Relaxed structures: P63/mmc SrIn2P2(0001) on Fm-3m ZrO2(111)

3 cells of SrIn2P2(0001) on 4 of ZrO2(111), with [01-10] along [10-1]; the film is strained by +1.0% and +1.0% in the plane and −0.6% along its normal. The learned potential PET-MAD placed the film on the substrate, for up to three pairs of terminations. DFT then relaxed up to 6 Å on each side of the interface, with the rest of the substrate held and the rest of the film rigid, and the same atoms of each slab alone.

The interface (18 In, 56 O, 18 P, 9 Sr and 28 Zr atoms), relaxed in r2SCAN+rVV10:
129
Lattice="7.1852 0 0 -3.5926 6.2226 0 0 0 60.48" pbc="T T F"
O 0.003 2.074 7.52
O 3.596 2.074 7.52
O -1.793 5.186 7.52
O 1.799 5.186 7.52
Zr 1.795 3.103 8.314
Zr 5.387 3.103 8.314
Zr -0.002 6.214 8.314
Zr 3.591 6.214 8.314
O 1.798 1.035 9.054
O 5.391 1.035 9.054
O 0.002 4.146 9.054
O 3.595 4.146 9.054
O -1.796 3.109 10.461
O 1.797 3.109 10.461
O -3.592 6.221 10.461
O 0.001 6.221 10.461
Zr 1.792 1.035 11.207
Zr 5.385 1.035 11.207
Zr -0.005 4.146 11.207
Zr 3.588 4.146 11.207
O 0.001 2.072 11.936
O 3.593 2.072 11.936
O -1.796 5.184 11.936
O 1.797 5.184 11.936
O 1.796 1.037 13.406
O 5.389 1.037 13.406
O 0 4.148 13.406
O 3.593 4.148 13.406
Zr 0 2.074 14.139
Zr 3.593 2.074 14.139
Zr -1.796 5.186 14.139
Zr 1.796 5.186 14.139
O 0 0 14.873
O 3.593 0 14.873
O -1.796 3.111 14.873
O 1.796 3.111 14.873
O 0 2.074 16.339
O 3.593 2.074 16.339
O -1.796 5.186 16.339
O 1.796 5.186 16.339
Zr 0 0 17.073
Zr 3.593 0 17.073
Zr -1.796 3.111 17.073
Zr 1.796 3.111 17.073
O 1.796 1.037 17.806
O 5.389 1.037 17.806
O 0 4.148 17.806
O 3.593 4.148 17.806
O 0 0 19.273
O 3.593 0 19.273
O -1.796 3.111 19.273
O 1.796 3.111 19.273
Zr 1.796 1.037 20.006
Zr 5.389 1.037 20.006
Zr 0 4.148 20.006
Zr 3.593 4.148 20.006
O 0 2.074 20.739
O 3.593 2.074 20.739
O -1.796 5.186 20.739
O 1.796 5.186 20.739
O 5.396 1.111 22.167
O -0.095 4.107 22.232
O 3.686 4.12 22.209
O 1.784 1.009 22.303
Zr -1.803 5.165 22.887
Zr 1.791 5.202 22.886
Zr 0.008 2.052 22.971
Zr 3.579 2.059 22.967
O 1.826 3.241 23.628
O 0.118 6.212 23.667
O 3.452 6.19 23.694
O 5.372 2.984 23.871
O -1.799 5.327 24.957
O 0.287 1.95 25.2
O 3.338 1.93 25.278
O 1.756 5.272 25.366
Zr -3.537 6.189 25.847
Zr -0.133 6.152 25.833
Zr 5.369 3.077 25.918
Zr 1.784 3.296 25.921
O 3.738 4.145 26.511
O -0.186 4.105 26.58
O 5.493 1.222 26.904
O 1.773 0.32 27.12
In 1.831 3.424 28.868
In 5.457 1.431 29.122
In -1.771 5.719 29.119
P 4.279 3.557 30.002
P 0.638 5.593 30.014
P 0.595 1.464 30.219
Sr 3.038 1.479 32.083
Sr -0.552 3.552 32.1
Sr 3.015 5.579 32.089
P 5.426 1.461 33.978
P 1.833 3.535 33.978
P -1.76 5.61 33.978
In 0.634 1.462 35.096
In 4.227 3.536 35.096
In 0.635 5.61 35.096
In 0.635 1.464 37.877
In 4.228 3.539 37.877
In 0.635 5.613 37.877
P 5.427 1.464 38.998
P 1.834 3.539 38.998
P -1.758 5.613 38.998
Sr 3.032 1.465 40.929
Sr -0.561 3.539 40.929
Sr 3.032 5.613 40.929
P 0.636 1.463 42.861
P 4.229 3.538 42.861
P 0.636 5.612 42.861
In 5.427 1.462 43.981
In 1.834 3.536 43.981
In -1.758 5.61 43.981
In 5.425 1.46 46.762
In 1.832 3.534 46.762
In -1.76 5.609 46.762
P 0.635 1.46 47.883
P 4.228 3.534 47.883
P 0.635 5.609 47.883
Sr 3.033 1.463 49.841
Sr -0.56 3.537 49.841
Sr 3.033 5.611 49.841
P 5.425 1.462 51.761
P 1.832 3.536 51.761
P -1.76 5.61 51.761
In 0.635 1.46 52.955
In 4.227 3.534 52.955
In 0.635 5.608 52.955

The strained slab of P63/mmc SrIn2P2(0001) alone (18 In, 18 P and 9 Sr atoms), relaxed in r2SCAN+rVV10:
45
Lattice="7.1852 0 0 -3.5926 6.2226 0 0 0 38.4" pbc="T T F"
In 5.434 1.463 6.802
In -1.752 5.612 7.412
In 1.841 3.537 7.879
P 0.623 1.447 8.486
P 4.26 3.528 8.485
P 0.639 5.638 8.486
Sr 3.073 1.433 10.461
Sr -0.598 3.523 10.461
Sr 3.048 5.657 10.461
P 5.434 1.463 12.397
P 1.841 3.538 12.397
P -1.752 5.612 12.397
In 0.642 1.464 13.515
In 4.235 3.538 13.515
In 0.642 5.612 13.515
In 0.643 1.466 16.296
In 4.236 3.541 16.296
In 0.643 5.615 16.296
P 5.435 1.466 17.417
P 1.842 3.541 17.417
P -1.751 5.615 17.417
Sr 3.04 1.467 19.348
Sr -0.553 3.541 19.348
Sr 3.04 5.615 19.348
P 0.644 1.466 21.28
P 4.237 3.54 21.28
P 0.644 5.614 21.28
In 5.435 1.464 22.4
In 1.842 3.538 22.4
In -1.751 5.612 22.4
In 5.433 1.462 25.181
In 1.84 3.536 25.181
In -1.752 5.611 25.181
P 0.643 1.462 26.302
P 4.236 3.536 26.302
P 0.643 5.611 26.302
Sr 3.041 1.465 28.261
Sr -0.552 3.539 28.261
Sr 3.041 5.614 28.261
P 5.433 1.464 30.18
P 1.84 3.538 30.18
P -1.752 5.612 30.18
In 0.643 1.462 31.374
In 4.235 3.536 31.374
In 0.643 5.61 31.374
